Relaxed crystal structures

Y2ZnS4 (Fd-3m), relaxed in r2SCANh:
{"group": "Fd-3m", "origin": 2, "cell": {"a": 10.972}, "sites": [["Y", "16c", 0, 0, 0], ["Zn", "8b", 0.375, 0.375, 0.375], ["S", "32e", 0.2487, 0.2487, 0.2487]]}

Y16Zn7SnS32 (P-43m), relaxed in r2SCANh:
{"group": "P-43m", "cell": {"a": 11.035}, "sites": [["Y", "4e", 0.3757, 0.3757, 0.3757], ["Y", "12i", 0.128, 0.128, 0.3811], ["Zn", "3c", 0, 0.5, 0.5], ["Zn", "4e", 0.7505, 0.7505, 0.7505], ["Sn", "1a", 0, 0, 0], ["S", "4e", 0.1397, 0.1397, 0.1397], ["S", "4e", 0.6237, 0.6237, 0.6237], ["S", "12i", 0.1218, 0.1218, 0.6274], ["S", "12i", 0.3758, 0.3758, 0.1274]]}

Y16Zn7PdS32 (P-43m), relaxed in r2SCANh:
{"group": "P-43m", "cell": {"a": 10.983}, "sites": [["Y", "4e", 0.3751, 0.3751, 0.3751], ["Y", "12i", 0.1255, 0.1255, 0.3761], ["Zn", "3c", 0, 0.5, 0.5], ["Zn", "4e", 0.7502, 0.7502, 0.7502], ["Pd", "1a", 0, 0, 0], ["S", "4e", 0.1287, 0.1287, 0.1287], ["S", "4e", 0.6238, 0.6238, 0.6238], ["S", "12i", 0.1234, 0.1234, 0.6243], ["S", "12i", 0.3741, 0.3741, 0.1265]]}

PbY16Zn7S32 (P-43m), relaxed in r2SCANh:
{"group": "P-43m", "cell": {"a": 11.051}, "sites": [["Pb", "1a", 0, 0, 0], ["Y", "4e", 0.3759, 0.3759, 0.3759], ["Y", "12i", 0.1286, 0.1286, 0.3821], ["Zn", "3c", 0, 0.5, 0.5], ["Zn", "4e", 0.7506, 0.7506, 0.7506], ["S", "4e", 0.1426, 0.1426, 0.1426], ["S", "4e", 0.6238, 0.6238, 0.6238], ["S", "12i", 0.1214, 0.1214, 0.6281], ["S", "12i", 0.3763, 0.3763, 0.1278]]}

CaY16Zn7S32 (P-43m), relaxed in r2SCANh:
{"group": "P-43m", "cell": {"a": 11.036}, "sites": [["Ca", "1a", 0, 0, 0], ["Y", "4e", 0.3757, 0.3757, 0.3757], ["Y", "12i", 0.1279, 0.1279, 0.3803], ["Zn", "3c", 0, 0.5, 0.5], ["Zn", "4e", 0.7503, 0.7503, 0.7503], ["S", "4e", 0.1393, 0.1393, 0.1393], ["S", "4e", 0.6237, 0.6237, 0.6237], ["S", "12i", 0.122, 0.122, 0.627], ["S", "12i", 0.3758, 0.3758, 0.1276]]}

CaS (F-43m), relaxed in r2SCANh:
{"group": "F-43m", "cell": {"a": 6.285}, "sites": [["Ca", "4a", 0, 0, 0], ["S", "4c", 0.25, 0.25, 0.25]]}

Y16AgZn7S32 (P-43m), relaxed in r2SCANh:
{"group": "P-43m", "cell": {"a": 10.998}, "sites": [["Ag", "1a", 0, 0, 0], ["Y", "4e", 0.3753, 0.3753, 0.3753], ["Y", "12i", 0.1262, 0.1262, 0.3761], ["Zn", "3c", 0, 0.5, 0.5], ["Zn", "4e", 0.7509, 0.7509, 0.7509], ["S", "4e", 0.1337, 0.1337, 0.1337], ["S", "4e", 0.6239, 0.6239, 0.6239], ["S", "12i", 0.1234, 0.1234, 0.6248], ["S", "12i", 0.3752, 0.3752, 0.1268]]}

Y16Zn7CrS32 (P-43m), relaxed in r2SCANh:
{"group": "P-43m", "cell": {"a": 10.986}, "sites": [["Y", "4e", 0.3752, 0.3752, 0.3752], ["Y", "12i", 0.1257, 0.1257, 0.3762], ["Zn", "3c", 0, 0.5, 0.5], ["Zn", "4e", 0.75, 0.75, 0.75], ["Cr", "1a", 0, 0, 0], ["S", "4e", 0.129, 0.129, 0.129], ["S", "4e", 0.6237, 0.6237, 0.6237], ["S", "12i", 0.1234, 0.1234, 0.6244], ["S", "12i", 0.3742, 0.3742, 0.1265]]}

Y16CuZn7S32 (P-43m), relaxed in r2SCANh:
{"group": "P-43m", "cell": {"a": 10.965}, "sites": [["Y", "4e", 0.3749, 0.3749, 0.3749], ["Y", "12i", 0.1247, 0.1247, 0.3743], ["Cu", "1a", 0, 0, 0], ["Zn", "3c", 0, 0.5, 0.5], ["Zn", "4e", 0.7501, 0.7501, 0.7501], ["S", "4e", 0.125, 0.125, 0.125], ["S", "4e", 0.6237, 0.6237, 0.6237], ["S", "12i", 0.1239, 0.1239, 0.6234], ["S", "12i", 0.3736, 0.3736, 0.1261]]}
